Relaxed structures from a DFT study of these cases:
- (ethylcyclopentadienyl)(pyrrolyl)ruthenium adsorbed on bare C54-TiSi2(001)
- the reaction Ru(EtCp)(NC4H4) → Ru(EtCp)* + NC4H4* (Ru(EtCp)(NC4H4) = (ethylcyclopentadienyl)(pyrrolyl)ruthenium) on bare C54-TiSi2(001)
- the reaction Ru(EtCp)(NC4H4) → C11H12NRu* + H* (by C-H scission; Ru(EtCp)(NC4H4) = (ethylcyclopentadienyl)(pyrrolyl)ruthenium) on bare C54-TiSi2(001)

They can include metastable forms and reference structures, such as a clean host or a free molecule. Learned potentials proposed many of the starting structures, and made any amorphous part.

A slab (C11H13NRuSi64Ti32), relaxed in r2SCAN+rVV10 with the first 48 atoms held:
122
Lattice="12.5473 0 0 -1.763 12.492 0 0 0 27.5" pbc="T T F"
Si 4.962 0.254 6
Ti 2.242 0.781 6
Si 12.07 1.307 6
Si 9.447 1.816 6
Ti 6.727 2.342 6
Si 4.008 2.869 6
Si 1.384 3.377 6
Ti 11.212 3.904 6
Si 8.493 4.43 6
Si 5.869 4.939 6
Ti 3.15 5.465 6
Si 0.43 5.992 6
Si 10.354 6.5 6
Ti 7.634 7.027 6
Si 4.915 7.553 6
Si 2.292 8.062 6
Ti -0.428 8.588 6
Si 9.4 9.115 6
Si 6.776 9.623 6
Ti 4.057 10.15 6
Si 1.338 10.676 6
Si -1.286 11.184 6
Ti 8.542 11.711 6
Si 5.822 12.238 6
Ti 0 0 8.127
Si 9.828 0.527 8.127
Si 7.204 1.035 8.127
Ti 4.485 1.562 8.127
Si 1.765 2.088 8.127
Si 11.689 2.596 8.127
Ti 8.97 3.123 8.127
Si 6.25 3.65 8.127
Si 3.627 4.158 8.127
Ti 0.907 4.684 8.127
Si 10.735 5.211 8.127
Si 8.112 5.719 8.127
Ti 5.392 6.246 8.127
Si 2.673 6.773 8.127
Si 0.049 7.281 8.127
Ti 9.877 7.808 8.127
Si 7.158 8.334 8.127
Si 4.534 8.842 8.127
Ti 1.814 9.369 8.127
Si -0.905 9.896 8.127
Si 9.019 10.404 8.127
Ti 6.299 10.93 8.127
Si 3.58 11.457 8.127
Si 0.956 11.965 8.127
Si 0.908 1.058 10.232
Si 8.045 2.09 10.217
Si 9.902 4.176 10.238
Si 5.365 9.902 10.247
Si 9.877 11.441 10.248
Si 7.235 11.938 10.243
Ti 6.277 0.007 10.33
Ti 10.761 1.559 10.33
Si 5.377 2.596 10.338
Ti 2.689 3.13 10.285
Si -0.022 3.705 10.3
Ti 7.189 4.698 10.319
Si 4.469 5.212 10.308
Si 1.85 5.708 10.262
Ti 11.66 6.245 10.251
Si 8.935 6.779 10.257
Si 6.31 7.295 10.258
Ti 3.612 7.805 10.254
Si 0.905 8.303 10.255
Si 10.837 8.797 10.272
Ti 8.109 9.364 10.305
Ti 0.014 10.912 10.299
Si 3.562 0.522 10.379
Si 2.732 10.397 10.366
Ti 8.614 0.8 12.312
Si 7.816 3.234 12.31
Si 2.101 4.475 12.348
Ti 10.337 10.086 12.347
Si 4.99 11.042 12.343
Si -0.499 12.396 12.29
Si 11.275 0.033 12.398
Ti 0.341 2.328 12.394
Si 10.303 3.059 12.373
Ti 9.377 5.468 12.365
Si 6.605 6.162 12.36
Si 4.041 6.498 12.423
Ti 1.379 7.024 12.409
Si 8.638 7.97 12.393
Ti 5.862 8.618 12.387
Si 0.543 9.551 12.411
Si 7.584 10.782 12.387
Si 6.004 1.486 12.477
Si 3.015 1.867 12.488
Ti 4.872 3.874 12.536
Si -0.48 5.047 12.471
Si 11.201 7.453 12.454
Si 3.129 9.002 12.459
Ti 2.17 11.702 12.669
H 1.019 10.485 13.621
Ru 4.534 1.737 14.272
H 1.257 2.222 14.62
N 4.939 3.787 14.7
H -0.389 12.168 14.794
C 2.357 12.152 14.758
H 7.071 3.64 14.894
H 4.605 12.032 14.957
H 2.96 4.48 15.131
C 6.187 4.196 15.164
C 4.013 4.62 15.317
C 3.675 12.476 15.287
H -0.147 1.491 15.486
C 0.932 1.659 15.515
C 1.696 0.343 15.598
C 3.19 0.448 15.574
C 6.045 5.262 16.022
C 4.657 5.532 16.119
C 5.332 0.989 16.271
C 3.939 1.282 16.435
H 1.149 2.321 16.356
H 6.847 5.787 16.519
H -0.347 12.323 16.527
H 4.185 6.308 16.701
H 6.143 1.465 16.802
H 3.538 2.02 17.116

A slab (C11H13NRuSi64Ti32), relaxed in r2SCAN+rVV10 with the first 48 atoms held:
122
Lattice="12.5473 0 0 -1.763 12.492 0 0 0 27.5" pbc="T T F"
Si 4.962 0.254 6
Ti 2.242 0.781 6
Si 12.07 1.307 6
Si 9.447 1.816 6
Ti 6.727 2.342 6
Si 4.008 2.869 6
Si 1.384 3.377 6
Ti 11.212 3.904 6
Si 8.493 4.43 6
Si 5.869 4.939 6
Ti 3.15 5.465 6
Si 0.43 5.992 6
Si 10.354 6.5 6
Ti 7.634 7.027 6
Si 4.915 7.553 6
Si 2.292 8.062 6
Ti -0.428 8.588 6
Si 9.4 9.115 6
Si 6.776 9.623 6
Ti 4.057 10.15 6
Si 1.338 10.676 6
Si -1.286 11.184 6
Ti 8.542 11.711 6
Si 5.822 12.238 6
Ti 0 0 8.127
Si 9.828 0.527 8.127
Si 7.204 1.035 8.127
Ti 4.485 1.562 8.127
Si 1.765 2.088 8.127
Si 11.689 2.596 8.127
Ti 8.97 3.123 8.127
Si 6.25 3.65 8.127
Si 3.627 4.158 8.127
Ti 0.907 4.684 8.127
Si 10.735 5.211 8.127
Si 8.112 5.719 8.127
Ti 5.392 6.246 8.127
Si 2.673 6.773 8.127
Si 0.049 7.281 8.127
Ti 9.877 7.808 8.127
Si 7.158 8.334 8.127
Si 4.534 8.842 8.127
Ti 1.814 9.369 8.127
Si -0.905 9.896 8.127
Si 9.019 10.404 8.127
Ti 6.299 10.93 8.127
Si 3.58 11.457 8.127
Si 0.956 11.965 8.127
Si 0.901 1.064 10.232
Si 8.059 2.074 10.25
Ti 11.657 6.248 10.245
Ti 8.102 9.363 10.237
Ti 6.275 0.002 10.286
Si 3.562 0.55 10.333
Ti 10.757 1.561 10.348
Si 5.432 2.541 10.34
Ti 2.702 3.117 10.299
Si -0.04 3.711 10.284
Si 9.877 4.202 10.253
Ti 7.189 4.691 10.314
Si 4.495 5.174 10.279
Si 1.842 5.697 10.253
Si 8.928 6.818 10.28
Si 6.31 7.304 10.258
Ti 3.606 7.809 10.326
Si 0.91 8.306 10.252
Si 10.828 8.791 10.277
Si 5.359 9.934 10.271
Si 2.719 10.443 10.282
Ti 0.016 10.919 10.326
Si 9.876 11.419 10.251
Si 7.241 11.906 10.283
Si 2.077 4.464 12.333
Si -0.55 12.428 12.305
Si 11.274 0 12.409
Ti 8.686 0.787 12.365
Ti 0.3 2.346 12.365
Si 10.215 3.113 12.39
Si 7.707 3.206 12.359
Ti 9.347 5.53 12.386
Si 6.653 6.161 12.377
Si 4.129 6.328 12.388
Ti 1.441 7.008 12.383
Si 8.507 8.178 12.449
Ti 5.78 8.614 12.384
Si 3.108 9.302 12.389
Si 0.571 9.424 12.36
Ti 10.408 10.086 12.366
Si 5.152 11.21 12.384
Si 2.995 1.787 12.474
Ti 4.945 3.85 12.454
Si -0.475 5.062 12.473
Si 11.253 7.44 12.455
Si 7.7 10.547 12.465
Ti 2.269 11.775 12.514
Si 6.036 1.222 12.559
Ru 4.477 1.566 14.294
H 4.819 4.577 14.614
H 1.18 2.181 14.658
N 2.183 12.016 14.655
H 2.175 4.482 14.949
H 0.063 12.286 14.879
C 4.748 3.586 15.085
H 4.125 11.217 15.072
C 0.919 11.685 15.141
H 6.902 2.956 15.24
C 3.068 11.135 15.268
C 5.874 2.795 15.527
H 0.089 3.31 15.531
C 1.037 2.771 15.58
C 2.207 3.734 15.747
C 3.558 3.094 15.754
C 1.012 10.621 16.008
C 2.383 10.27 16.088
C 5.384 1.783 16.372
H 0.975 2.044 16.393
C 3.96 1.957 16.484
H 0.189 10.151 16.524
H 2.084 4.293 16.683
H 2.816 9.47 16.669
H 5.962 1 16.837
H 3.302 1.303 17.038
